Relaxed structures from a DFT study of an adlayer of dmap on Ni/Si-terminated NiSi(010) (axes b < a < c)

They can include metastable forms and reference structures, such as a clean host or a free molecule. Learned potentials proposed many of the starting structures, and made any amorphous part.

A slab (C5H12NNi40OSi40), relaxed in rev-vdW-DF2 with the first 32 atoms held:
99
Lattice="11.2008 0 0 -5.6004 10.3126 0 0 0 27.5" pbc="T T F"
Ni 1.742 0.04 6
Ni 7.342 0.04 6
Si -0.473 0.931 6
Si 5.128 0.931 6
Ni 1.058 2.618 6
Ni 6.659 2.618 6
Si 3.273 3.509 6
Si 8.873 3.509 6
Ni 1.742 5.196 6
Ni 7.343 5.196 6
Si -0.473 6.087 6
Si 5.128 6.087 6
Ni 1.058 7.774 6
Ni 6.659 7.774 6
Si -2.328 8.666 6
Si 3.273 8.666 6
Si 2.328 1.647 7.682
Si 7.928 1.647 7.682
Ni -1.058 2.538 7.682
Ni 4.542 2.538 7.682
Si 0.473 4.225 7.682
Si 6.073 4.225 7.682
Ni -1.742 5.117 7.682
Ni 3.858 5.117 7.682
Si -3.273 6.803 7.682
Si 2.328 6.803 7.682
Ni -1.058 7.695 7.682
Ni 4.542 7.695 7.682
Si 0.473 9.382 7.682
Si 6.073 9.382 7.682
Ni -1.742 10.273 7.682
Ni 3.858 10.273 7.682
Si -0.437 0.951 9.315
Ni 1.079 2.639 9.344
Si 8.857 3.529 9.326
Ni 1.76 5.196 9.34
Ni 7.345 5.211 9.35
Si -0.461 6.096 9.347
Si 5.146 6.085 9.341
Si 3.232 8.665 9.326
Ni 1.767 0.05 9.374
Ni 7.311 0.049 9.387
Si 5.088 0.939 9.402
Ni 6.633 2.625 9.362
Si 3.297 3.498 9.376
Ni 1.04 7.785 9.357
Ni 6.675 7.785 9.383
Si -2.31 8.686 9.375
Ni 3.859 10.287 10.931
Si 7.991 1.695 10.976
Ni -1.055 2.56 10.958
Si 0.482 4.232 11.021
Si 6.057 4.218 11.03
Ni -1.713 5.119 11.007
Ni 3.875 5.11 11.023
Si 2.348 6.787 11.016
Ni 4.512 7.679 10.969
Si 5.993 9.4 10.983
Si 2.325 1.651 11.052
Ni 4.516 2.531 11.147
Si -3.246 6.784 11.058
Ni -1.091 7.696 11.072
Si 0.439 9.357 11.061
Ni -1.717 10.286 11.184
Ni 1.629 0.084 12.519
Ni 7.415 0.097 12.462
Ni 6.746 2.664 12.533
Ni 6.599 7.827 12.474
Ni 0.997 2.64 12.567
Ni 1.735 5.246 12.588
Ni 7.347 5.202 12.565
Si -0.371 6.068 12.637
Ni 1.108 7.8 12.556
Si 3.239 8.654 12.634
Si 5.298 0.929 12.744
Si 10.693 0.917 12.669
Si 3.119 3.511 12.669
Si 8.878 3.49 12.69
Si 5.207 6.064 12.658
Si -2.472 8.675 12.703
O -1.742 8.486 14.215
H 2.841 0.759 14.608
N 4.94 0.83 14.852
H 6.03 2.658 14.908
H 4.253 2.84 15.014
H 0.416 9.312 15.041
H -4.319 9.176 15.14
H 7 0.482 15.161
C 3.593 0.344 15.306
C 5.108 2.229 15.337
C 6.043 0.02 15.44
C -2.155 9.14 15.416
C -3.573 8.774 15.844
H -3.678 7.681 15.868
H -1.461 8.768 16.19
H 3.396 0.777 16.304
H 5.175 2.227 16.438
H 5.944 0.011 16.539
H -3.786 9.172 16.848

A slab (C5H12NNi40OSi40), relaxed in rev-vdW-DF2 with the first 32 atoms held:
99
Lattice="11.2008 0 0 -5.6004 10.3126 0 0 0 27.5" pbc="T T F"
Ni 1.742 0.04 6
Ni 7.342 0.04 6
Si -0.473 0.931 6
Si 5.128 0.931 6
Ni 1.058 2.618 6
Ni 6.659 2.618 6
Si 3.273 3.509 6
Si 8.873 3.509 6
Ni 1.742 5.196 6
Ni 7.343 5.196 6
Si -0.473 6.087 6
Si 5.128 6.087 6
Ni 1.058 7.774 6
Ni 6.659 7.774 6
Si -2.328 8.666 6
Si 3.273 8.666 6
Si 2.328 1.647 7.682
Si 7.928 1.647 7.682
Ni -1.058 2.538 7.682
Ni 4.542 2.538 7.682
Si 0.473 4.225 7.682
Si 6.073 4.225 7.682
Ni -1.742 5.117 7.682
Ni 3.858 5.117 7.682
Si -3.273 6.803 7.682
Si 2.328 6.803 7.682
Ni -1.058 7.695 7.682
Ni 4.542 7.695 7.682
Si 0.473 9.382 7.682
Si 6.073 9.382 7.682
Ni -1.742 10.273 7.682
Ni 3.858 10.273 7.682
Si 5.165 0.937 9.327
Si 3.241 3.52 9.319
Ni 1.722 5.205 9.348
Si 5.163 6.097 9.314
Ni 1.042 7.779 9.337
Ni 6.661 7.794 9.343
Si -2.349 8.669 9.335
Si 3.262 8.69 9.341
Ni 1.73 0.053 9.381
Ni 7.359 0.054 9.356
Si -0.495 0.958 9.385
Ni 1.034 2.631 9.378
Ni 6.694 2.631 9.387
Si 8.923 3.507 9.409
Ni 7.377 5.195 9.363
Si -0.493 6.074 9.373
Ni 4.543 2.547 10.945
Ni 3.864 5.135 10.944
Si 2.4 1.667 10.991
Si 6.017 4.267 10.984
Si -3.262 6.801 11.031
Si 2.334 6.807 10.993
Ni -1.079 7.696 11.007
Ni 4.531 7.694 10.963
Si 0.442 9.373 11.005
Si 6.054 9.37 11.049
Ni -1.718 10.266 10.975
Si 7.957 1.63 11.063
Si 0.462 4.219 11.059
Ni -1.723 5.112 11.14
Ni 3.902 10.284 11.095
Ni -1.088 2.537 11.222
Ni 7.298 0.049 12.542
Ni 1.791 0.091 12.491
Ni 1.175 2.664 12.53
Ni 6.603 2.682 12.493
Ni 1.803 5.234 12.537
Ni 7.247 5.249 12.538
Si 5.172 0.92 12.633
Si -0.337 6.122 12.638
Ni 1.076 7.824 12.555
Ni 6.645 7.788 12.56
Si 3.188 8.611 12.59
Si 3.304 3.512 12.669
Si 5.106 6.082 12.682
Si -2.413 8.639 12.665
Si -0.325 0.935 12.768
Si 8.722 3.538 12.769
H 8.311 0.694 14.083
O 10.351 0.816 14.37
H 0.056 2.866 14.756
N 9.21 3.491 14.821
H -0.207 4.638 14.775
C 9.049 0.89 14.909
H -2.32 5.585 15.003
H 7.404 4.58 15.136
C -0.553 3.676 15.173
C 8.467 4.65 15.405
H 7.58 2.326 15.479
C 8.68 2.258 15.497
H 3.421 9.136 15.518
C 3.272 10.128 15.969
H -0.454 3.675 16.272
H 2.258 10.163 16.397
H 9.012 2.32 16.55
H 8.58 4.635 16.501
H 4.011 10.266 16.773

A slab (C5H12NNi40OSi40), relaxed in rev-vdW-DF2 with the first 32 atoms held:
99
Lattice="11.2008 0 0 -5.6004 10.3126 0 0 0 27.5" pbc="T T F"
Ni 1.742 0.04 6
Ni 7.342 0.04 6
Si -0.473 0.931 6
Si 5.128 0.931 6
Ni 1.058 2.618 6
Ni 6.659 2.618 6
Si 3.273 3.509 6
Si 8.873 3.509 6
Ni 1.742 5.196 6
Ni 7.343 5.196 6
Si -0.473 6.087 6
Si 5.128 6.087 6
Ni 1.058 7.774 6
Ni 6.659 7.774 6
Si -2.328 8.666 6
Si 3.273 8.666 6
Si 2.328 1.647 7.682
Si 7.928 1.647 7.682
Ni -1.058 2.538 7.682
Ni 4.542 2.538 7.682
Si 0.473 4.225 7.682
Si 6.073 4.225 7.682
Ni -1.742 5.117 7.682
Ni 3.858 5.117 7.682
Si -3.273 6.803 7.682
Si 2.328 6.803 7.682
Ni -1.058 7.695 7.682
Ni 4.542 7.695 7.682
Si 0.473 9.382 7.682
Si 6.073 9.382 7.682
Ni -1.742 10.273 7.682
Ni 3.858 10.273 7.682
Ni 7.364 0.044 9.333
Ni 1.743 0.051 9.344
Si -0.448 0.936 9.333
Si 5.142 0.966 9.343
Si 8.839 3.516 9.33
Si -0.435 6.098 9.314
Ni 1.081 7.787 9.342
Si -2.359 8.669 9.312
Ni 1.077 2.634 9.383
Ni 6.643 2.643 9.37
Si 3.307 3.528 9.393
Ni 1.769 5.2 9.368
Ni 7.311 5.207 9.392
Si 5.086 6.089 9.4
Ni 6.63 7.774 9.361
Si 3.295 8.647 9.376
Ni -1.736 5.134 10.944
Ni -1.059 7.71 10.939
Si 2.354 1.628 11.039
Si 7.96 1.636 11.007
Ni -1.078 2.533 10.976
Si 0.406 4.254 10.993
Si -3.217 6.851 10.992
Si 0.473 9.382 10.985
Si 6.054 9.363 11.028
Ni -1.724 10.269 10.954
Ni 3.878 10.272 10.998
Ni 4.506 2.554 11.142
Si 6.048 4.224 11.084
Si 2.333 6.793 11.051
Ni 3.894 5.123 11.179
Ni 4.524 7.671 11.15
Ni 1.758 0.044 12.541
Ni 6.702 2.624 12.54
Ni 1.01 2.662 12.483
Ni 1.632 5.24 12.547
Ni 7.414 5.267 12.493
Ni 1.007 7.819 12.542
Ni 7.334 0.08 12.552
Si -0.391 0.898 12.649
Si 5.215 0.851 12.598
Si 8.823 3.497 12.632
Ni 6.769 7.844 12.557
Si 3.11 3.516 12.743
Si -0.503 6.098 12.666
Si -2.286 8.662 12.691
Si 3.156 8.696 12.652
Si 5.29 6.13 12.793
H 2.731 6.154 14.075
O 4.767 5.94 14.384
N 3.585 3.374 14.821
H 5.651 3.933 14.758
H 3.199 1.285 14.888
H 5.332 2.169 14.864
C 3.452 5.947 14.909
H 1.754 2.319 15.086
C 5.014 3.162 15.202
C 2.816 2.208 15.346
H 1.968 4.537 15.526
C 3.067 4.597 15.523
H 3.51 8.028 15.483
C 3.301 7.052 15.943
H 5.098 3.209 16.301
H 2.275 7.074 16.34
H 2.938 2.158 16.441
H 3.419 4.532 16.569
H 4.008 6.892 16.773

A slab (C5H12NNi40OSi40), relaxed in rev-vdW-DF2 with the first 32 atoms held:
99
Lattice="11.2008 0 0 -5.6004 10.3126 0 0 0 27.5" pbc="T T F"
Ni 1.742 0.04 6
Ni 7.342 0.04 6
Si -0.473 0.931 6
Si 5.128 0.931 6
Ni 1.058 2.618 6
Ni 6.659 2.618 6
Si 3.273 3.509 6
Si 8.873 3.509 6
Ni 1.742 5.196 6
Ni 7.343 5.196 6
Si -0.473 6.087 6
Si 5.128 6.087 6
Ni 1.058 7.774 6
Ni 6.659 7.774 6
Si -2.328 8.666 6
Si 3.273 8.666 6
Si 2.328 1.647 7.682
Si 7.928 1.647 7.682
Ni -1.058 2.538 7.682
Ni 4.542 2.538 7.682
Si 0.473 4.225 7.682
Si 6.073 4.225 7.682
Ni -1.742 5.117 7.682
Ni 3.858 5.117 7.682
Si -3.273 6.803 7.682
Si 2.328 6.803 7.682
Ni -1.058 7.695 7.682
Ni 4.542 7.695 7.682
Si 0.473 9.382 7.682
Si 6.073 9.382 7.682
Ni -1.742 10.273 7.682
Ni 3.858 10.273 7.682
Ni 1.728 0.048 9.35
Si 5.15 0.943 9.329
Ni 1.044 2.623 9.347
Ni 6.658 2.637 9.348
Si 3.258 3.51 9.337
Si 8.853 3.517 9.337
Ni 1.756 5.204 9.347
Si -0.442 6.096 9.332
Si -2.347 8.68 9.329
Ni 7.369 0.041 9.364
Si -0.489 0.918 9.372
Ni 7.334 5.21 9.383
Si 5.127 6.115 9.358
Ni 1.087 7.787 9.386
Ni 6.643 7.791 9.379
Si 3.311 8.668 9.399
Si 2.325 1.639 11.013
Si 7.945 1.647 11.028
Ni -1.075 2.547 11.003
Ni 4.526 2.537 10.997
Si 0.446 4.232 11.014
Ni -1.717 5.116 10.987
Ni 3.892 5.115 11.008
Si -3.208 6.823 11.007
Ni -1.059 7.705 10.969
Si 0.423 9.417 10.997
Ni -1.736 10.289 10.977
Si 6.054 4.212 11.058
Si 2.359 6.777 11.05
Si 6.068 9.374 11.057
Ni 3.881 10.265 11.127
Ni 4.513 7.7 11.184
Ni 7.285 0.081 12.535
Ni 7.387 5.247 12.514
Ni 1.02 7.824 12.497
Ni 1.78 0.07 12.558
Si -0.349 0.969 12.629
Ni 6.663 2.631 12.569
Ni 1.06 2.676 12.564
Si 3.161 3.482 12.584
Ni 1.698 5.227 12.562
Ni 6.738 7.808 12.551
Si 5.151 0.919 12.681
Si 8.797 3.488 12.668
Si -0.433 6.086 12.654
Si 5.25 6.085 12.691
Si -2.333 8.653 12.68
Si 3.133 8.654 12.775
O 4.307 5.724 14.043
H 5.716 8.563 14.672
N 3.592 8.614 14.902
H 8.3 0.233 14.958
H 5.022 10.169 14.983
H 2.373 6.914 15.197
C 4.947 9.106 15.246
H 1.582 9.189 15.289
C 4.399 6.213 15.373
C 2.596 9.572 15.461
H 5.413 6.612 15.562
C 3.34 7.293 15.571
H 4.868 4.25 16.122
H 3.131 4.64 16.16
C 4.14 5.048 16.323
H 5.128 8.982 16.328
H 2.776 9.694 16.543
H 3.243 7.502 16.652
H 4.238 5.361 17.373

A slab (C5H12NNi40OSi40), relaxed in rev-vdW-DF2 with the first 32 atoms held:
99
Lattice="11.2008 0 0 -5.6004 10.3126 0 0 0 27.5" pbc="T T F"
Ni 1.742 0.04 6
Ni 7.342 0.04 6
Si -0.473 0.931 6
Si 5.128 0.931 6
Ni 1.058 2.618 6
Ni 6.659 2.618 6
Si 3.273 3.509 6
Si 8.873 3.509 6
Ni 1.742 5.196 6
Ni 7.343 5.196 6
Si -0.473 6.087 6
Si 5.128 6.087 6
Ni 1.058 7.774 6
Ni 6.659 7.774 6
Si -2.328 8.666 6
Si 3.273 8.666 6
Si 2.328 1.647 7.682
Si 7.928 1.647 7.682
Ni -1.058 2.538 7.682
Ni 4.542 2.538 7.682
Si 0.473 4.225 7.682
Si 6.073 4.225 7.682
Ni -1.742 5.117 7.682
Ni 3.858 5.117 7.682
Si -3.273 6.803 7.682
Si 2.328 6.803 7.682
Ni -1.058 7.695 7.682
Ni 4.542 7.695 7.682
Si 0.473 9.382 7.682
Si 6.073 9.382 7.682
Ni -1.742 10.273 7.682
Ni 3.858 10.273 7.682
Ni 7.361 0.045 9.335
Si -0.454 0.929 9.339
Si 8.833 3.509 9.326
Si -0.43 6.104 9.308
Ni 1.08 7.793 9.34
Si -2.344 8.686 9.324
Ni 1.746 0.053 9.351
Si 5.134 0.959 9.356
Ni 1.078 2.626 9.388
Ni 6.638 2.638 9.374
Si 3.303 3.515 9.39
Ni 1.77 5.2 9.367
Ni 7.31 5.207 9.39
Si 5.097 6.094 9.383
Ni 6.635 7.78 9.36
Si 3.291 8.651 9.372
Ni -1.737 5.135 10.921
Ni -1.048 7.72 10.944
Si 7.956 1.629 11.018
Ni -1.085 2.525 10.966
Si 0.392 4.252 10.978
Si -3.207 6.856 10.983
Si 0.5 9.379 11.011
Si 6.046 9.365 11.023
Ni -1.703 10.28 11.009
Ni 3.872 10.258 11.008
Si 2.357 1.625 11.055
Si 6.052 4.219 11.085
Ni 3.882 5.121 11.121
Si 2.329 6.803 11.053
Ni 4.517 7.673 11.141
Ni 4.505 2.56 11.161
Ni 1.743 0.036 12.543
Ni 0.985 2.66 12.469
Ni 1.607 5.25 12.522
Ni 7.44 5.266 12.48
Ni 6.767 7.844 12.545
Ni 7.374 0.068 12.582
Si -0.403 0.89 12.649
Si 5.281 0.886 12.608
Ni 6.724 2.646 12.569
Si 8.852 3.502 12.638
Ni 1.012 7.804 12.571
Si 3.077 3.545 12.733
Si -0.526 6.098 12.667
Si 5.307 6.121 12.71
Si 3.164 8.642 12.711
Si -2.296 8.652 12.692
O 4.615 5.877 14.225
H 5.534 3.13 14.594
H 3.978 1.31 14.82
H 2.223 1.661 14.828
N 3.472 3.379 14.823
H 6.377 5.171 15.058
H 2.558 5.275 15.146
C 3.2 1.971 15.227
H 1.454 3.868 15.215
C 4.866 3.7 15.271
C 5.285 5.181 15.27
C 2.451 4.239 15.488
H 3.201 1.901 16.328
H 4.999 3.287 16.287
H 5.507 6.936 16.488
H 2.581 4.177 16.581
C 5.072 5.931 16.579
H 4.009 6.045 16.827
H 5.576 5.41 17.407

A slab (C10H24N2Ni40O2Si40), relaxed in rev-vdW-DF2 with the first 32 atoms held:
118
Lattice="11.2008 0 0 -5.6004 10.3126 0 0 0 27.5" pbc="T T F"
Ni 1.742 0.04 6
Ni 7.342 0.04 6
Si -0.473 0.931 6
Si 5.128 0.931 6
Ni 1.058 2.618 6
Ni 6.659 2.618 6
Si 3.273 3.509 6
Si 8.873 3.509 6
Ni 1.742 5.196 6
Ni 7.343 5.196 6
Si -0.473 6.087 6
Si 5.128 6.087 6
Ni 1.058 7.774 6
Ni 6.659 7.774 6
Si -2.328 8.666 6
Si 3.273 8.666 6
Si 2.328 1.647 7.682
Si 7.928 1.647 7.682
Ni -1.058 2.538 7.682
Ni 4.542 2.538 7.682
Si 0.473 4.225 7.682
Si 6.073 4.225 7.682
Ni -1.742 5.117 7.682
Ni 3.858 5.117 7.682
Si -3.273 6.803 7.682
Si 2.328 6.803 7.682
Ni -1.058 7.695 7.682
Ni 4.542 7.695 7.682
Si 0.473 9.382 7.682
Si 6.073 9.382 7.682
Ni -1.742 10.273 7.682
Ni 3.858 10.273 7.682
Si -0.47 6.066 9.337
Si 5.131 6.066 9.337
Ni 1.044 7.784 9.311
Ni 6.644 7.783 9.311
Si -2.355 8.695 9.322
Si 3.246 8.695 9.322
Ni 1.74 0.061 9.376
Ni 7.341 0.061 9.375
Si -0.481 0.967 9.374
Si 5.12 0.967 9.374
Ni 1.066 2.631 9.402
Ni 6.666 2.631 9.403
Si 3.309 3.51 9.391
Si 8.909 3.51 9.392
Ni 1.754 5.188 9.362
Ni 7.354 5.188 9.362
Ni -1.068 7.689 10.922
Ni 4.532 7.689 10.923
Si 2.406 1.639 11.011
Si 8.005 1.639 11.012
Si 0.41 4.257 11.013
Si 6.012 4.257 11.014
Si -3.261 6.82 10.971
Si 2.339 6.82 10.97
Si 0.436 9.362 10.999
Si 6.036 9.362 10.999
Ni -1.734 5.13 11.078
Ni 3.867 5.131 11.078
Ni -1.694 10.266 11.065
Ni 3.906 10.265 11.065
Ni -1.076 2.535 11.183
Ni 4.525 2.536 11.183
Ni 1.758 0.043 12.454
Ni 7.357 0.044 12.457
Ni 1.105 2.677 12.459
Ni 6.705 2.677 12.461
Ni 1.698 5.278 12.491
Ni 7.3 5.277 12.492
Ni 1.077 7.818 12.532
Ni 6.679 7.818 12.532
Si -2.387 8.588 12.599
Si 3.213 8.588 12.6
Si -0.337 0.905 12.731
Si 5.262 0.905 12.732
Si 3.173 3.566 12.733
Si 8.774 3.565 12.735
Si -0.438 6.179 12.664
Si 5.164 6.179 12.664
H 2.724 0.744 14.061
H 8.328 0.739 14.065
O 4.771 0.824 14.36
O 10.376 0.823 14.359
H 0.085 2.877 14.674
H 5.683 2.871 14.681
N 3.659 3.505 14.831
N 9.261 3.503 14.833
H -0.176 4.645 14.773
H 5.428 4.641 14.769
C 3.464 0.911 14.89
C 9.07 0.908 14.892
H -2.194 5.599 15.042
H 3.409 5.602 15.035
H 1.899 4.662 15.12
H 7.498 4.655 15.123
C -0.503 3.669 15.155
C 5.096 3.668 15.155
C 2.953 4.679 15.419
C 8.552 4.673 15.423
C 3.128 2.276 15.504
C 8.733 2.272 15.506
H 2.031 2.355 15.518
H 7.636 2.35 15.522
H 3.406 9.149 15.472
H -2.206 9.152 15.47
C -2.343 10.139 15.936
C 3.269 10.135 15.938
H -0.367 3.624 16.251
H 5.229 3.629 16.253
H -3.363 10.185 16.35
H 2.251 10.179 16.357
H 3.039 4.645 16.519
H 8.638 4.637 16.523
H 3.487 2.318 16.551
H 9.094 2.315 16.552
H -1.611 10.253 16.751
H 4.004 10.251 16.751

A slab (C10H24N2Ni40O2Si40), relaxed in rev-vdW-DF2 with the first 32 atoms held:
118
Lattice="11.2008 0 0 -5.6004 10.3126 0 0 0 27.5" pbc="T T F"
Ni 1.742 0.04 6
Ni 7.342 0.04 6
Si -0.473 0.931 6
Si 5.128 0.931 6
Ni 1.058 2.618 6
Ni 6.659 2.618 6
Si 3.273 3.509 6
Si 8.873 3.509 6
Ni 1.742 5.196 6
Ni 7.343 5.196 6
Si -0.473 6.087 6
Si 5.128 6.087 6
Ni 1.058 7.774 6
Ni 6.659 7.774 6
Si -2.328 8.666 6
Si 3.273 8.666 6
Si 2.328 1.647 7.682
Si 7.928 1.647 7.682
Ni -1.058 2.538 7.682
Ni 4.542 2.538 7.682
Si 0.473 4.225 7.682
Si 6.073 4.225 7.682
Ni -1.742 5.117 7.682
Ni 3.858 5.117 7.682
Si -3.273 6.803 7.682
Si 2.328 6.803 7.682
Ni -1.058 7.695 7.682
Ni 4.542 7.695 7.682
Si 0.473 9.382 7.682
Si 6.073 9.382 7.682
Ni -1.742 10.273 7.682
Ni 3.858 10.273 7.682
Ni 1.761 0.04 9.306
Ni 7.362 0.04 9.306
Si -0.433 0.972 9.313
Si 5.167 0.972 9.313
Si -2.328 8.627 9.341
Si 3.272 8.627 9.341
Ni 1.064 2.653 9.387
Ni 6.664 2.653 9.387
Si 3.29 3.542 9.381
Si 8.891 3.542 9.381
Ni 1.736 5.205 9.401
Ni 7.337 5.205 9.401
Si -0.499 6.092 9.381
Si 5.101 6.092 9.381
Ni 1.051 7.766 9.357
Ni 6.652 7.766 9.357
Ni -1.725 10.263 10.883
Ni 3.875 10.263 10.882
Si 2.372 1.619 10.982
Si 7.973 1.619 10.982
Si 0.403 4.239 11.04
Si 6.004 4.239 11.04
Si -3.218 6.836 11.021
Si 2.382 6.836 11.021
Si 0.46 9.379 10.963
Si 6.06 9.379 10.963
Ni -1.094 2.531 11.096
Ni 4.507 2.531 11.096
Ni -1.714 5.13 11.144
Ni 3.887 5.13 11.143
Ni -1.06 7.689 11.1
Ni 4.54 7.689 11.1
Ni 1.049 2.603 12.449
Ni 6.65 2.603 12.449
Ni 1.732 0.073 12.502
Ni 7.333 0.073 12.502
Ni 1.718 5.255 12.483
Ni 7.319 5.255 12.485
Ni 1.135 7.881 12.523
Ni 6.734 7.881 12.523
Si -0.424 0.808 12.603
Si 5.178 0.808 12.602
Si 3.126 3.485 12.688
Si 8.727 3.486 12.689
Si -2.309 8.79 12.68
Si 3.292 8.79 12.681
Si -0.359 6.161 12.762
Si 5.241 6.16 12.762
H -2.908 6.114 14.063
H 2.69 6.116 14.064
O -0.861 5.996 14.376
O 4.737 5.993 14.375
H 0.06 4.005 14.671
H 5.66 4.002 14.665
H -0.198 2.233 14.797
H 5.402 2.231 14.799
N 3.634 3.373 14.815
N 9.236 3.376 14.818
H 3.378 1.271 14.903
H 8.977 1.274 14.906
C -2.176 5.942 14.899
C 3.423 5.94 14.899
H 1.879 2.208 15.079
H 7.479 2.214 15.085
C 5.071 3.217 15.15
C -0.528 3.217 15.152
C 2.938 2.174 15.351
C 8.539 2.177 15.355
H 1.998 4.49 15.548
C 3.095 4.577 15.52
C 8.699 4.581 15.524
H -2.215 8.023 15.462
H 3.386 8.019 15.467
H 7.603 4.494 15.557
C -2.385 7.042 15.928
C 3.217 7.037 15.931
H -0.402 3.271 16.25
H 5.196 3.276 16.248
H -3.417 7.02 16.313
H 2.186 7.015 16.32
H 3.056 2.142 16.45
H 8.658 2.145 16.454
H -2.125 4.535 16.564
H 3.466 4.53 16.561
H -1.681 6.917 16.767
H 3.924 6.909 16.767

A slab (C10H24N2Ni40O2Si40), relaxed in rev-vdW-DF2 with the first 32 atoms held:
118
Lattice="11.2008 0 0 -5.6004 10.3126 0 0 0 27.5" pbc="T T F"
Ni 1.742 0.04 6
Ni 7.342 0.04 6
Si -0.473 0.931 6
Si 5.128 0.931 6
Ni 1.058 2.618 6
Ni 6.659 2.618 6
Si 3.273 3.509 6
Si 8.873 3.509 6
Ni 1.742 5.196 6
Ni 7.343 5.196 6
Si -0.473 6.087 6
Si 5.128 6.087 6
Ni 1.058 7.774 6
Ni 6.659 7.774 6
Si -2.328 8.666 6
Si 3.273 8.666 6
Si 2.328 1.647 7.682
Si 7.928 1.647 7.682
Ni -1.058 2.538 7.682
Ni 4.542 2.538 7.682
Si 0.473 4.225 7.682
Si 6.073 4.225 7.682
Ni -1.742 5.117 7.682
Ni 3.858 5.117 7.682
Si -3.273 6.803 7.682
Si 2.328 6.803 7.682
Ni -1.058 7.695 7.682
Ni 4.542 7.695 7.682
Si 0.473 9.382 7.682
Si 6.073 9.382 7.682
Ni -1.742 10.273 7.682
Ni 3.858 10.273 7.682
Si 8.876 3.502 9.341
Ni 7.336 5.199 9.328
Si -0.42 6.091 9.299
Ni 6.623 7.782 9.327
Si -2.365 8.696 9.32
Ni 1.731 0.057 9.387
Ni 7.347 0.052 9.385
Si -0.48 0.931 9.375
Si 5.105 0.975 9.375
Ni 1.07 2.623 9.398
Ni 6.653 2.633 9.376
Si 3.316 3.51 9.395
Ni 1.778 5.192 9.352
Si 5.106 6.079 9.365
Ni 1.079 7.793 9.369
Si 3.28 8.687 9.357
Ni -1.734 5.138 10.913
Ni -1.094 7.679 10.909
Si 2.375 1.662 11.038
Si 8.023 1.658 10.979
Si 6.069 4.244 11.026
Si 0.42 4.263 10.986
Si -3.255 6.821 10.959
Si 2.354 6.774 11.034
Ni 4.513 7.688 11.049
Si 6.045 9.342 11.03
Si 0.382 9.39 10.978
Ni -1.041 2.531 11.061
Ni 3.886 5.11 11.126
Ni -1.728 10.293 11.069
Ni 3.904 10.253 11.13
Ni 4.517 2.56 11.194
Ni 7.324 0.081 12.405
Ni 0.969 7.791 12.424
Ni 1.749 0.059 12.498
Ni 1.058 2.686 12.511
Ni 6.758 2.671 12.467
Ni 1.637 5.243 12.546
Ni 7.406 5.267 12.516
Si 8.851 3.572 12.619
Si 5.291 6.123 12.612
Ni 6.726 7.811 12.552
Si -2.368 8.604 12.604
Si -0.358 0.914 12.707
Si 5.258 0.948 12.711
Si -0.522 6.079 12.678
Si 3.11 8.623 12.658
Si 3.158 3.558 12.767
H 2.834 0.679 14.236
O 3.71 8.398 14.23
O 4.875 0.867 14.361
H 8.188 0.647 14.467
H 5.79 2.914 14.709
H 5.523 4.682 14.725
N 10.261 0.788 14.879
N 3.75 3.527 14.861
C 3.619 0.926 14.997
H 0.078 2.646 14.958
H 3.428 5.622 15.002
H 1.042 9.061 14.971
H 9.509 2.765 15.063
C 5.196 3.724 15.149
H 5.733 9.275 15.087
C 8.901 0.276 15.236
H 1.954 4.626 15.187
H 1.086 0.448 15.252
C -0.822 2.176 15.387
C 3.024 4.696 15.436
C 3.19 9.072 15.376
C -5.469 10.292 15.5
C 3.271 2.306 15.582
H 2.173 2.373 15.63
H 1.665 7.583 15.749
C 1.754 8.679 15.719
H -1.952 9.184 15.658
C -1.999 10.189 16.103
H 8.604 0.728 16.202
H 5.346 3.734 16.244
H 3.837 8.745 16.211
H -0.765 2.166 16.491
H 3.158 4.708 16.532
H 3.657 2.385 16.616
H 5.603 10.27 16.598
H 4.482 0.019 16.749
H 1.475 9.082 16.706
H -2.902 10.257 16.727
